Relaxed structures from a DFT study of these cases:
- (cyclopentadienyl)tris(dimethylamido)hafnium adsorbed on a full inhibitor layer of aniline (bound by aniline → C6H6N* + ½ H2; 2.0 per nm²), less one molecule per cell, on bare W(110)
- the reaction HfCp(NMe2)3 → C11H22HfN3* + H* (by C-H scission; HfCp(NMe2)3 = (cyclopentadienyl)tris(dimethylamido)hafnium) at a full inhibitor layer of aniline (bound by aniline → C6H6N* + ½ H2; 2.0 per nm²), less one molecule per cell, on bare W(110)
- the reaction HfCp(NMe2)3 → C11H22HfN3* + H* (by C-H scission; HfCp(NMe2)3 = (cyclopentadienyl)tris(dimethylamido)hafnium) at a full inhibitor layer of aniline (bound by aniline → C6H6N* + ½ H2; 2.0 per nm²) on bare W(110)
- (cyclopentadienyl)tris(dimethylamido)hafnium adsorbed on a full inhibitor layer of aniline (bound by aniline → C6H6N* + ½ H2; 2.0 per nm²) on bare W(110)

They can include metastable forms and reference structures, such as a clean host or a free molecule. Learned potentials proposed many of the starting structures, and made any amorphous part.

A slab (C29H41HfN6W84), relaxed in r2SCAN+rVV10 with the first 42 atoms held:
161
Lattice="12.9382 0 0 -5.9863 11.47 0 0 0 27.5" pbc="T T F"
W 3.862 0.273 6
W 11.586 0.819 6
W 6.373 1.365 6
W 1.159 1.912 6
W 8.883 2.458 6
W 3.669 3.004 6
W -1.545 3.55 6
W 6.179 4.096 6
W 0.965 4.643 6
W 8.69 5.189 6
W 3.476 5.735 6
W -1.738 6.281 6
W 5.986 6.827 6
W 0.772 7.374 6
W 8.497 7.92 6
W 3.283 8.466 6
W -1.931 9.012 6
W 5.793 9.558 6
W 0.579 10.104 6
W -4.635 10.651 6
W 3.09 11.197 6
W 0 0 8.235
W 7.724 0.546 8.235
W 2.51 1.092 8.235
W 10.235 1.639 8.235
W 5.021 2.185 8.235
W -0.193 2.731 8.235
W 7.531 3.277 8.235
W 2.317 3.823 8.235
W 10.042 4.37 8.235
W 4.828 4.916 8.235
W -0.386 5.462 8.235
W 7.338 6.008 8.235
W 2.124 6.554 8.235
W -3.09 7.101 8.235
W 4.635 7.647 8.235
W -0.579 8.193 8.235
W 7.145 8.739 8.235
W 1.931 9.285 8.235
W -3.283 9.832 8.235
W 4.441 10.378 8.235
W -0.772 10.924 8.235
W 6.377 1.341 10.446
W 8.87 2.476 10.44
W -1.714 6.275 10.448
W 3.85 0.261 10.5
W 11.591 0.832 10.479
W 1.174 1.906 10.505
W 3.689 3.007 10.507
W -1.562 3.546 10.476
W 6.182 4.082 10.464
W 0.944 4.629 10.451
W 8.691 5.215 10.455
W 3.478 5.723 10.479
W 5.965 6.817 10.484
W 0.775 7.378 10.456
W 8.48 7.948 10.45
W 3.297 8.485 10.469
W -1.952 8.995 10.488
W 5.794 9.583 10.496
W 0.574 10.086 10.468
W -4.637 10.665 10.481
W 3.101 11.208 10.476
W 7.509 3.271 12.53
W 7.696 0.525 12.6
W -0.429 5.449 12.634
W 7.369 5.971 12.647
W 2.143 6.582 12.578
W -3.098 7.005 12.614
W 7.152 8.723 12.598
W 1.981 9.283 12.623
W -0.723 10.869 12.6
W 2.562 1.047 12.715
W 10.163 1.656 12.695
W 5.037 2.142 12.683
W 2.231 3.922 12.712
W 10.081 4.375 12.699
W 4.674 7.644 12.658
W -0.501 8.147 12.686
W 4.46 10.377 12.701
W 0.021 0.022 12.758
W -0.186 2.751 12.75
W 4.957 4.892 12.814
W -3.271 9.862 12.807
N 3.767 1.845 14.402
N 9.965 3.1 14.445
N -0.559 6.86 14.408
C 8.652 7.136 14.528
C 3.776 3.258 14.636
C 2.599 5.429 14.574
C 3.977 6.054 14.57
C -1.84 7.442 14.616
C -4.42 8.621 14.59
C 10.948 2.131 14.728
C 10.461 0.76 14.805
C 2.516 3.966 14.821
C -2.972 6.556 14.754
C 5.48 11.162 14.752
C 0.333 1.407 14.893
C -0.595 2.521 14.905
H 9.09 2.898 14.92
H 7.804 6.537 14.901
H 4.021 7.125 14.85
C -1.972 8.875 14.893
C 12.858 0.036 14.968
C 5.028 3.881 14.99
H 7.545 8.963 14.976
C -3.283 9.436 15.008
C 5.104 5.284 15.065
H 1.839 5.977 15.14
H 0.136 7.106 15.11
H 5.187 10.179 15.133
H 4.163 1.29 15.16
H 1.344 1.604 15.228
H -2.834 5.578 15.201
H 5.852 3.26 15.318
H 9.546 0.574 15.363
H -1.139 9.385 15.366
H -0.377 3.39 15.52
H 5.955 5.777 15.511
H 1.774 8.67 15.487
H -5.413 10.812 15.474
H 0.197 11.022 15.454
H 1.818 3.596 15.567
H -3.425 10.323 15.613
H 2.667 10.125 15.928
H 7.486 1.766 16.077
C 6.001 0.144 16.345
H 3.342 8.54 16.311
C 2.406 9.122 16.282
C 6.703 1.323 16.677
H 10.358 1.933 17.429
H 0.678 7.353 17.389
H -1.587 10.51 17.442
C -0.913 11.354 17.39
N 1.765 9.163 17.573
H 5.082 11.135 17.618
C 6.216 1.794 17.92
C 1.418 7.845 18.045
H 8.821 2.463 18.14
H 2.298 7.184 18.079
C 9.664 1.787 18.271
N 9.229 0.408 18.363
C 5.207 0.907 18.357
H 6.549 2.676 18.448
Hf 1.392 11.01 18.356
H 4.112 9.961 18.534
C 4.408 11.01 18.479
H 0.992 7.897 19.048
H 10.198 2.095 19.183
H 4.649 0.988 19.277
H 4.99 11.247 19.383
H -0.986 9.904 19.948
N 0.995 10.53 20.295
C -0.284 10.051 20.773
H 2.896 11.039 21.026
H -0.18 9.084 21.288
C 1.934 10.674 21.389
H -0.746 10.749 21.489
H 2.104 9.714 21.899
H 1.568 11.382 22.148

A slab (C29H41HfN6W84), relaxed in r2SCAN+rVV10 with the first 42 atoms held:
161
Lattice="12.9382 0 0 -5.9863 11.47 0 0 0 27.5" pbc="T T F"
W 3.862 0.273 6
W 11.586 0.819 6
W 6.373 1.365 6
W 1.159 1.912 6
W 8.883 2.458 6
W 3.669 3.004 6
W -1.545 3.55 6
W 6.179 4.096 6
W 0.965 4.643 6
W 8.69 5.189 6
W 3.476 5.735 6
W -1.738 6.281 6
W 5.986 6.827 6
W 0.772 7.374 6
W 8.497 7.92 6
W 3.283 8.466 6
W -1.931 9.012 6
W 5.793 9.558 6
W 0.579 10.104 6
W -4.635 10.651 6
W 3.09 11.197 6
W 0 0 8.235
W 7.724 0.546 8.235
W 2.51 1.092 8.235
W 10.235 1.639 8.235
W 5.021 2.185 8.235
W -0.193 2.731 8.235
W 7.531 3.277 8.235
W 2.317 3.823 8.235
W 10.042 4.37 8.235
W 4.828 4.916 8.235
W -0.386 5.462 8.235
W 7.338 6.008 8.235
W 2.124 6.554 8.235
W -3.09 7.101 8.235
W 4.635 7.647 8.235
W -0.579 8.193 8.235
W 7.145 8.739 8.235
W 1.931 9.285 8.235
W -3.283 9.832 8.235
W 4.441 10.378 8.235
W -0.772 10.924 8.235
W 6.377 1.341 10.446
W 8.87 2.476 10.439
W -1.715 6.275 10.448
W 3.85 0.261 10.5
W 11.591 0.832 10.479
W 1.174 1.906 10.505
W 3.688 3.008 10.507
W -1.562 3.546 10.476
W 6.182 4.082 10.464
W 0.943 4.629 10.452
W 8.691 5.215 10.456
W 3.477 5.723 10.479
W 5.965 6.816 10.484
W 0.774 7.378 10.456
W 8.48 7.948 10.45
W 3.297 8.484 10.469
W -1.952 8.995 10.488
W 5.794 9.583 10.496
W 0.574 10.086 10.468
W -4.636 10.665 10.481
W 3.1 11.208 10.475
W 7.508 3.271 12.53
W 7.696 0.525 12.599
W -0.43 5.449 12.634
W 7.368 5.971 12.647
W 2.143 6.582 12.578
W -3.098 7.006 12.614
W 7.152 8.722 12.597
W 1.982 9.283 12.624
W -0.723 10.869 12.601
W 2.562 1.047 12.714
W 10.161 1.656 12.694
W 5.037 2.141 12.683
W 2.23 3.923 12.713
W 10.08 4.375 12.7
W 4.674 7.644 12.657
W -0.502 8.148 12.687
W 4.461 10.377 12.699
W 0.021 0.022 12.758
W -0.186 2.751 12.751
W 4.957 4.891 12.815
W -3.271 9.862 12.808
N 3.766 1.847 14.401
N 9.963 3.097 14.444
N -0.561 6.86 14.408
C 8.65 7.134 14.527
C 3.775 3.26 14.634
C 2.596 5.43 14.575
C 3.974 6.056 14.57
C -1.843 7.441 14.617
C -4.422 8.62 14.591
C 10.946 2.129 14.727
C 5.481 11.16 14.75
C 10.46 0.757 14.802
C 2.514 3.967 14.821
C -2.974 6.553 14.752
H 4.018 7.126 14.848
C 0.332 1.407 14.891
C -0.598 2.52 14.906
H 9.086 2.895 14.917
H 7.801 6.535 14.9
C -1.975 8.872 14.899
C 12.858 0.036 14.966
C 5.026 3.883 14.991
H 7.543 8.961 14.977
C -3.285 9.434 15.011
C 5.101 5.286 15.065
H 1.836 5.978 15.142
H 0.134 7.106 15.11
H 5.189 10.177 15.132
H 4.157 1.292 15.16
H 1.343 1.606 15.226
H -2.837 5.575 15.199
H 5.849 3.262 15.32
H 9.545 0.57 15.359
H -1.144 9.379 15.376
H -0.383 3.387 15.525
H 5.951 5.78 15.513
H 1.806 8.685 15.465
H -5.412 10.812 15.474
H 0.142 11.007 15.479
H 1.817 3.596 15.568
H -3.429 10.321 15.615
H 2.709 10.127 15.928
H 7.489 1.727 16.046
H 3.357 8.531 16.316
C 2.43 9.126 16.272
C 5.969 0.145 16.362
C 6.704 1.315 16.665
H 0.637 7.387 17.32
H 10.379 1.897 17.411
C -0.945 11.401 17.418
H -1.635 10.572 17.495
N 1.763 9.169 17.55
H 5.109 11.133 17.62
C 6.236 1.825 17.899
H 2.239 7.173 18.039
C 1.374 7.854 17.998
H 8.84 2.437 18.108
C 9.679 1.755 18.249
N 9.237 0.377 18.337
Hf 1.374 11.013 18.329
C 5.21 0.971 18.361
H 6.592 2.709 18.405
H 4.126 9.931 18.482
C 4.416 10.983 18.463
H 0.928 7.905 18.992
H 10.209 2.066 19.162
H 4.662 1.09 19.283
H 4.978 11.198 19.385
H -1.221 10.34 20.139
N 0.877 10.446 20.224
H 2.929 10.351 20.703
C -0.404 10.21 20.849
H -0.47 9.184 21.242
C 1.954 10.177 21.162
H 1.927 9.133 21.511
H -0.577 10.888 21.699
H 1.886 10.821 22.052

A slab (C29H41HfN6W84), relaxed in r2SCAN+rVV10 with the first 42 atoms held:
161
Lattice="12.9382 0 0 -5.9863 11.47 0 0 0 27.5" pbc="T T F"
W 3.862 0.273 6
W 11.586 0.819 6
W 6.373 1.365 6
W 1.159 1.912 6
W 8.883 2.458 6
W 3.669 3.004 6
W -1.545 3.55 6
W 6.179 4.096 6
W 0.965 4.643 6
W 8.69 5.189 6
W 3.476 5.735 6
W -1.738 6.281 6
W 5.986 6.827 6
W 0.772 7.374 6
W 8.497 7.92 6
W 3.283 8.466 6
W -1.931 9.012 6
W 5.793 9.558 6
W 0.579 10.104 6
W -4.635 10.651 6
W 3.09 11.197 6
W 0 0 8.235
W 7.724 0.546 8.235
W 2.51 1.092 8.235
W 10.235 1.639 8.235
W 5.021 2.185 8.235
W -0.193 2.731 8.235
W 7.531 3.277 8.235
W 2.317 3.823 8.235
W 10.042 4.37 8.235
W 4.828 4.916 8.235
W -0.386 5.462 8.235
W 7.338 6.008 8.235
W 2.124 6.554 8.235
W -3.09 7.101 8.235
W 4.635 7.647 8.235
W -0.579 8.193 8.235
W 7.145 8.739 8.235
W 1.931 9.285 8.235
W -3.283 9.832 8.235
W 4.441 10.378 8.235
W -0.772 10.924 8.235
W 6.379 1.341 10.449
W 8.871 2.473 10.443
W 0.945 4.633 10.446
W -1.715 6.272 10.442
W 8.476 7.946 10.441
W 3.851 0.263 10.491
W 11.59 0.831 10.474
W 1.176 1.907 10.497
W 3.692 3.009 10.498
W -1.562 3.547 10.476
W 6.183 4.082 10.461
W 8.695 5.213 10.452
W 3.475 5.728 10.478
W 5.963 6.813 10.481
W 0.784 7.396 10.468
W 3.3 8.485 10.482
W -1.957 8.997 10.481
W 5.788 9.582 10.495
W 0.574 10.088 10.476
W -4.633 10.662 10.479
W 3.089 11.19 10.502
W 7.513 3.279 12.532
W 7.697 0.563 12.614
W -0.423 5.457 12.633
W 7.374 5.967 12.641
W 2.146 6.599 12.581
W -3.095 7.01 12.598
W 4.679 7.641 12.644
W 7.152 8.712 12.59
W -0.751 10.912 12.585
W 0.043 0.024 12.739
W 2.565 1.049 12.703
W 10.18 1.658 12.683
W 5.024 2.155 12.685
W -0.173 2.76 12.735
W 2.253 3.917 12.691
W 10.083 4.377 12.711
W -0.519 8.146 12.658
W 4.489 10.399 12.704
W 4.978 4.904 12.817
W 1.993 9.287 12.846
W -3.287 9.84 12.798
H 0.242 9.553 13.664
N 3.762 1.817 14.409
N 10.01 3.073 14.441
N -0.569 6.869 14.388
C 2.635 5.407 14.533
C 8.633 7.095 14.493
C 3.784 3.226 14.644
C 4.011 6.028 14.576
C -1.859 7.423 14.613
C -4.463 8.577 14.584
C 11.03 2.132 14.692
C -2.983 6.516 14.719
C 5.595 11.169 14.74
C 10.566 0.751 14.759
C 2.532 3.952 14.8
C 0.416 1.435 14.861
C -0.525 2.54 14.889
H 9.15 2.832 14.927
H 7.791 6.476 14.856
H 4.045 7.092 14.86
C -2.035 8.833 14.947
C 0.021 0.062 14.953
C 5.046 3.839 14.982
H 1.857 5.984 15.045
H 7.497 8.908 14.97
C -3.336 9.38 15.031
C 2.208 9.844 15.014
H 6.673 0.013 15.125
C 5.132 5.247 15.065
H 0.125 7.107 15.102
H 5.322 10.196 15.138
H 4.141 1.252 15.163
H 1.428 1.642 15.186
H -2.844 5.543 15.18
H 9.653 0.573 15.307
H 5.876 3.215 15.297
H -1.21 9.378 15.392
H -5.3 10.842 15.447
H -0.319 3.406 15.511
H 1.81 3.596 15.53
H 5.982 5.728 15.525
H -3.491 10.289 15.594
C 1.524 10.972 15.596
H 3.892 8.695 15.946
C 3.173 9.501 16.022
H 5.448 0.565 16.794
H -0.369 5.432 16.825
H -2.171 11.328 16.828
C 2.135 11.374 16.813
H 2.001 5.33 17.108
H -1.248 6.927 17.144
C 3.171 10.454 17.081
N 0.854 7.115 17.213
H 2.942 6.794 17.344
H 7.824 0.73 17.446
C -0.363 6.354 17.428
Hf 1.127 9.174 17.437
C -1.222 11.421 17.379
C 1.998 6.306 17.61
N -0.645 10.134 17.67
H 3.839 10.471 17.93
H -2.446 9.045 17.97
H 4.53 0.499 18.305
H -0.477 6.053 18.482
C -1.54 9.352 18.512
H 2.005 6.114 18.694
H -1.044 8.447 18.879
H 3.347 7.967 19.187
N 1.689 9.255 19.412
H -1.851 9.926 19.396
C 2.922 8.675 19.9
H 0.299 10.718 20.002
H 3.686 9.45 20.09
C 1.24 10.28 20.332
H 1.978 11.096 20.425
H 2.771 8.138 20.847
H 1.094 9.87 21.342

A slab (C29H41HfN6W84), relaxed in r2SCAN+rVV10 with the first 42 atoms held:
161
Lattice="12.9382 0 0 -5.9863 11.47 0 0 0 27.5" pbc="T T F"
W 3.862 0.273 6
W 11.586 0.819 6
W 6.373 1.365 6
W 1.159 1.912 6
W 8.883 2.458 6
W 3.669 3.004 6
W -1.545 3.55 6
W 6.179 4.096 6
W 0.965 4.643 6
W 8.69 5.189 6
W 3.476 5.735 6
W -1.738 6.281 6
W 5.986 6.827 6
W 0.772 7.374 6
W 8.497 7.92 6
W 3.283 8.466 6
W -1.931 9.012 6
W 5.793 9.558 6
W 0.579 10.104 6
W -4.635 10.651 6
W 3.09 11.197 6
W 0 0 8.235
W 7.724 0.546 8.235
W 2.51 1.092 8.235
W 10.235 1.639 8.235
W 5.021 2.185 8.235
W -0.193 2.731 8.235
W 7.531 3.277 8.235
W 2.317 3.823 8.235
W 10.042 4.37 8.235
W 4.828 4.916 8.235
W -0.386 5.462 8.235
W 7.338 6.008 8.235
W 2.124 6.554 8.235
W -3.09 7.101 8.235
W 4.635 7.647 8.235
W -0.579 8.193 8.235
W 7.145 8.739 8.235
W 1.931 9.285 8.235
W -3.283 9.832 8.235
W 4.441 10.378 8.235
W -0.772 10.924 8.235
W 8.87 2.472 10.442
W 0.946 4.634 10.449
W -1.71 6.274 10.446
W 8.481 7.948 10.445
W 3.848 0.262 10.492
W 11.586 0.831 10.472
W 6.375 1.34 10.457
W 1.173 1.907 10.493
W 3.691 3.008 10.498
W -1.561 3.546 10.477
W 6.187 4.082 10.458
W 8.696 5.212 10.454
W 3.477 5.728 10.479
W 5.968 6.814 10.479
W 0.79 7.4 10.472
W 3.3 8.483 10.477
W -1.953 8.994 10.478
W 5.786 9.58 10.496
W 0.571 10.087 10.474
W -4.638 10.664 10.473
W 3.085 11.188 10.502
W 7.523 3.294 12.524
W 7.709 0.548 12.626
W -0.42 5.456 12.634
W 7.386 5.976 12.648
W 2.155 6.604 12.581
W -3.094 7.007 12.609
W 4.691 7.64 12.647
W 7.159 8.713 12.593
W -0.759 10.862 12.577
W 0.026 0.022 12.737
W 2.544 1.052 12.702
W 10.168 1.662 12.687
W 4.985 2.185 12.71
W -0.172 2.762 12.733
W 2.259 3.912 12.685
W 10.09 4.379 12.707
W -0.503 8.175 12.674
W 4.476 10.383 12.694
W 4.985 4.91 12.8
W -3.278 9.859 12.793
W 1.972 9.283 12.852
H 6.025 0.768 13.63
N 3.698 1.802 14.43
N 9.998 3.086 14.443
N -0.537 6.895 14.383
C 2.65 5.409 14.532
C 8.665 7.129 14.524
C 4.034 6.006 14.564
C -1.825 7.461 14.6
C -4.426 8.611 14.586
C 11.001 2.133 14.706
C 3.747 3.2 14.688
C -2.95 6.563 14.745
C 5.557 11.169 14.733
C 10.532 0.757 14.773
C 2.521 3.96 14.808
H 4.09 7.069 14.849
C 0.385 1.427 14.87
C -0.549 2.535 14.888
H 9.129 2.854 14.917
H 7.824 6.52 14.899
C -1.976 8.895 14.866
C -0.014 0.056 14.95
C 5.032 3.794 14.961
C 5.15 5.206 15.036
H 1.88 6.005 15.036
H 7.539 8.946 14.978
C -3.293 9.435 14.987
C 2.139 9.734 15.046
H 4.127 1.222 15.146
H 0.157 7.131 15.095
H 5.277 10.191 15.121
H 1.396 1.63 15.201
H -2.801 5.588 15.198
H 9.615 0.567 15.313
H 5.853 3.16 15.28
H -1.157 9.428 15.339
H 0.66 11.39 15.279
H -5.336 10.833 15.444
H -0.342 3.4 15.511
H 1.757 3.614 15.496
H 6.003 5.669 15.511
H -3.443 10.327 15.579
C 1.508 10.863 15.687
H 3.833 8.531 15.894
C 3.137 9.35 16.006
H -0.27 5.343 16.698
H 5.367 0.403 16.754
C 2.177 11.225 16.884
H 2.185 5.395 17.042
H -2.264 11.245 17.004
C 3.2 10.27 17.088
H -1.234 6.744 17.172
C -0.334 6.177 17.415
N 0.842 7.019 17.366
C -1.249 11.296 17.432
H 7.91 0.582 17.534
Hf 1.118 9.06 17.496
H 2.935 6.876 17.644
C 2.036 6.253 17.707
N -0.7 9.987 17.67
H 3.907 10.24 17.903
H -2.526 9.035 18.172
H 4.647 0.401 18.367
H -0.468 5.732 18.415
C -1.543 9.265 18.611
H 1.982 5.865 18.735
H -1.091 8.312 18.905
N 1.689 9.095 19.475
H -1.709 9.843 19.533
H 2.516 11.037 19.549
H 0.823 7.224 19.922
C 2.271 10.202 20.205
C 1.321 8.056 20.419
H 3.194 9.902 20.727
H 2.202 7.657 20.946
H 1.581 10.58 20.975
H 0.637 8.441 21.191

A slab (C23H35HfN5W84), relaxed in r2SCAN+rVV10 with the first 42 atoms held:
148
Lattice="12.9382 0 0 -5.9863 11.47 0 0 0 27.5" pbc="T T F"
W 3.862 0.273 6
W 11.586 0.819 6
W 6.373 1.365 6
W 1.159 1.912 6
W 8.883 2.458 6
W 3.669 3.004 6
W -1.545 3.55 6
W 6.179 4.096 6
W 0.965 4.643 6
W 8.69 5.189 6
W 3.476 5.735 6
W -1.738 6.281 6
W 5.986 6.827 6
W 0.772 7.374 6
W 8.497 7.92 6
W 3.283 8.466 6
W -1.931 9.012 6
W 5.793 9.558 6
W 0.579 10.104 6
W -4.635 10.651 6
W 3.09 11.197 6
W 0 0 8.235
W 7.724 0.546 8.235
W 2.51 1.092 8.235
W 10.235 1.639 8.235
W 5.021 2.185 8.235
W -0.193 2.731 8.235
W 7.531 3.277 8.235
W 2.317 3.823 8.235
W 10.042 4.37 8.235
W 4.828 4.916 8.235
W -0.386 5.462 8.235
W 7.338 6.008 8.235
W 2.124 6.554 8.235
W -3.09 7.101 8.235
W 4.635 7.647 8.235
W -0.579 8.193 8.235
W 7.145 8.739 8.235
W 1.931 9.285 8.235
W -3.283 9.832 8.235
W 4.441 10.378 8.235
W -0.772 10.924 8.235
W 6.386 1.336 10.437
W 8.869 2.476 10.445
W 0.781 7.372 10.432
W 3.86 0.279 10.496
W 11.588 0.825 10.474
W 1.166 1.902 10.498
W 3.69 3 10.479
W -1.575 3.545 10.469
W 6.179 4.073 10.468
W 0.935 4.641 10.454
W 8.701 5.213 10.48
W 3.472 5.731 10.457
W -1.738 6.29 10.492
W 5.971 6.812 10.482
W 8.488 7.928 10.463
W 3.287 8.468 10.483
W -1.938 9.003 10.47
W 5.797 9.568 10.503
W 0.574 10.088 10.476
W -4.637 10.671 10.46
W 3.1 11.204 10.47
W 7.696 0.51 12.612
W 7.473 3.27 12.552
W -0.413 5.423 12.585
W 7.365 5.987 12.614
W 7.149 8.669 12.609
W 1.983 9.29 12.617
W -3.296 9.836 12.62
W 2.587 1.104 12.702
W 10.169 1.65 12.672
W 5.048 2.131 12.677
W 2.216 3.866 12.663
W 10.095 4.379 12.714
W 4.804 4.909 12.733
W 2.115 6.573 12.659
W 4.691 7.618 12.684
W -0.561 8.199 12.686
W 4.459 10.367 12.712
W -0.7 10.867 12.669
W -5.959 11.451 12.745
W -0.206 2.696 12.751
W -3.111 7.082 12.8
N 3.922 2.279 14.432
N 9.98 3.072 14.441
C 3.629 3.7 14.573
C -1.199 9.469 14.636
C 10.947 2.077 14.713
C 4.145 6.114 14.728
C -3.48 8.694 14.708
C -2.642 9.919 14.737
C 5.464 11.098 14.742
C 10.456 0.708 14.784
C 2.21 3.972 14.807
C 1.78 5.365 14.774
C 2.711 6.449 14.849
C -1.184 7.946 14.802
C 0.334 1.304 14.872
C -0.585 2.441 14.892
H 9.107 2.888 14.929
C 4.621 4.733 14.885
C -2.627 7.467 14.903
C 6.862 11.409 14.964
H 0.767 5.537 15.139
H 4.828 6.878 15.119
H -4.48 8.71 15.128
H 5.151 10.117 15.111
H 1.348 1.491 15.213
H -0.434 10.047 15.166
H 9.522 0.519 15.305
H 4.143 1.796 15.3
H -2.919 10.786 15.329
H 5.521 4.505 15.443
H 2.442 7.335 15.414
H -0.397 7.465 15.379
H -0.369 3.282 15.547
H 1.679 3.288 15.454
H -5.43 10.695 15.461
H -2.922 6.676 15.595
H 7.945 7.222 16.37
H 5.435 0.576 16.648
Hf -2.05 8.754 16.919
H -1.051 5.963 16.987
H 2.987 0.855 17.231
H 0.286 10.621 17.284
C 7.937 7.492 17.428
H 0.624 6.114 17.543
C -0.526 11.327 17.488
H 7.028 8.085 17.614
N -1.787 10.638 17.669
C -0.421 6.347 17.799
N -3.807 8.209 17.817
C 3.143 0.091 18.016
H 7.831 6.558 18
N -0.627 7.769 18.005
H -3.789 11.033 18.153
H 5.739 0.424 18.388
H -0.675 5.769 18.7
H 3.371 0.638 18.942
H 1.234 8.111 18.955
C 0.155 8.242 19.128
C -3.796 8.415 19.259
H -0.036 9.3 19.31
H -4.668 9.002 19.584
H -2.9 8.957 19.574
H -3.819 7.46 19.804
H -0.092 7.691 20.049

A slab (C23H35HfN5W84), relaxed in r2SCAN+rVV10 with the first 42 atoms held:
148
Lattice="12.9382 0 0 -5.9863 11.47 0 0 0 27.5" pbc="T T F"
W 3.862 0.273 6
W 11.586 0.819 6
W 6.373 1.365 6
W 1.159 1.912 6
W 8.883 2.458 6
W 3.669 3.004 6
W -1.545 3.55 6
W 6.179 4.096 6
W 0.965 4.643 6
W 8.69 5.189 6
W 3.476 5.735 6
W -1.738 6.281 6
W 5.986 6.827 6
W 0.772 7.374 6
W 8.497 7.92 6
W 3.283 8.466 6
W -1.931 9.012 6
W 5.793 9.558 6
W 0.579 10.104 6
W -4.635 10.651 6
W 3.09 11.197 6
W 0 0 8.235
W 7.724 0.546 8.235
W 2.51 1.092 8.235
W 10.235 1.639 8.235
W 5.021 2.185 8.235
W -0.193 2.731 8.235
W 7.531 3.277 8.235
W 2.317 3.823 8.235
W 10.042 4.37 8.235
W 4.828 4.916 8.235
W -0.386 5.462 8.235
W 7.338 6.008 8.235
W 2.124 6.554 8.235
W -3.09 7.101 8.235
W 4.635 7.647 8.235
W -0.579 8.193 8.235
W 7.145 8.739 8.235
W 1.931 9.285 8.235
W -3.283 9.832 8.235
W 4.441 10.378 8.235
W -0.772 10.924 8.235
W 6.39 1.34 10.43
W 8.87 2.475 10.445
W 0.776 7.372 10.435
W 3.86 0.276 10.497
W 11.59 0.822 10.475
W 1.166 1.901 10.498
W 3.688 3.001 10.479
W -1.574 3.543 10.465
W 6.179 4.073 10.466
W 0.934 4.641 10.455
W 8.699 5.21 10.473
W 3.468 5.733 10.458
W -1.738 6.289 10.491
W 5.969 6.812 10.477
W 8.489 7.931 10.467
W 3.284 8.469 10.485
W -1.939 9.002 10.466
W 5.799 9.567 10.502
W 0.575 10.083 10.473
W -4.627 10.667 10.472
W 3.1 11.202 10.471
W 7.475 3.266 12.549
W 7.697 0.515 12.614
W -0.41 5.422 12.584
W 7.36 5.981 12.609
W 7.149 8.666 12.601
W 1.969 9.296 12.62
W -0.702 10.902 12.626
W 2.583 1.109 12.702
W 10.173 1.648 12.673
W 5.043 2.147 12.684
W 2.216 3.865 12.67
W 10.096 4.368 12.715
W 4.802 4.915 12.728
W 2.104 6.574 12.663
W 4.689 7.618 12.679
W -0.56 8.183 12.716
W -3.28 9.839 12.68
W 4.453 10.368 12.714
W -5.956 11.441 12.743
W -0.21 2.692 12.752
W -3.117 7.065 12.766
N 10 3.07 14.445
N 3.959 2.299 14.453
C -1.403 9.602 14.548
C 3.648 3.716 14.58
C 10.967 2.072 14.707
C 4.135 6.138 14.705
C -3.529 8.538 14.727
C 5.465 11.09 14.742
C 10.464 0.705 14.781
C 2.227 3.973 14.814
C 1.781 5.36 14.782
C 2.698 6.455 14.844
C -1.114 8.134 14.839
C -2.868 9.867 14.804
C 0.348 1.284 14.869
C -0.563 2.43 14.895
H 9.13 2.884 14.938
C 4.63 4.763 14.879
C -2.487 7.46 14.862
H -0.691 10.348 14.94
C 6.864 11.393 14.963
H 0.768 5.529 15.147
H 4.813 6.913 15.087
H 8.41 8.391 15.128
H 5.147 10.11 15.11
H 1.365 1.466 15.21
H 9.534 0.527 15.314
H 4.211 1.83 15.319
H 5.53 4.55 15.44
H 2.424 7.339 15.411
H -5.435 10.665 15.448
H -3.253 10.705 15.38
H 1.701 3.28 15.458
H -2.676 6.569 15.453
H -0.346 3.262 15.561
H -0.335 7.855 15.553
H -0.972 5.84 16.4
H 5.605 0.53 16.658
H 3.844 0.381 16.88
Hf -2.289 8.825 16.927
H 8.114 7.354 17.247
H 6.925 8.667 17.16
C 4.816 0.179 17.346
C -1.077 5.889 17.486
C 7.782 8.277 17.735
N -1.031 10.245 17.669
H 1.086 10.282 17.711
H -1.692 5.029 17.793
N -4.074 9.237 17.829
H -0.077 5.743 17.924
N -1.667 7.139 17.905
H -5.307 10.95 18.035
H 4.87 0.805 18.249
C 0.23 9.996 18.342
C -4.483 10.426 18.544
H 0.329 8.937 18.586
H -3.648 11.122 18.643
H 7.405 8 18.731
C -1.87 7.148 19.346
H 0.305 10.574 19.274
H -4.835 10.182 19.558
H -2.537 6.334 19.666
H -2.314 8.092 19.672
H -0.918 7.023 19.883
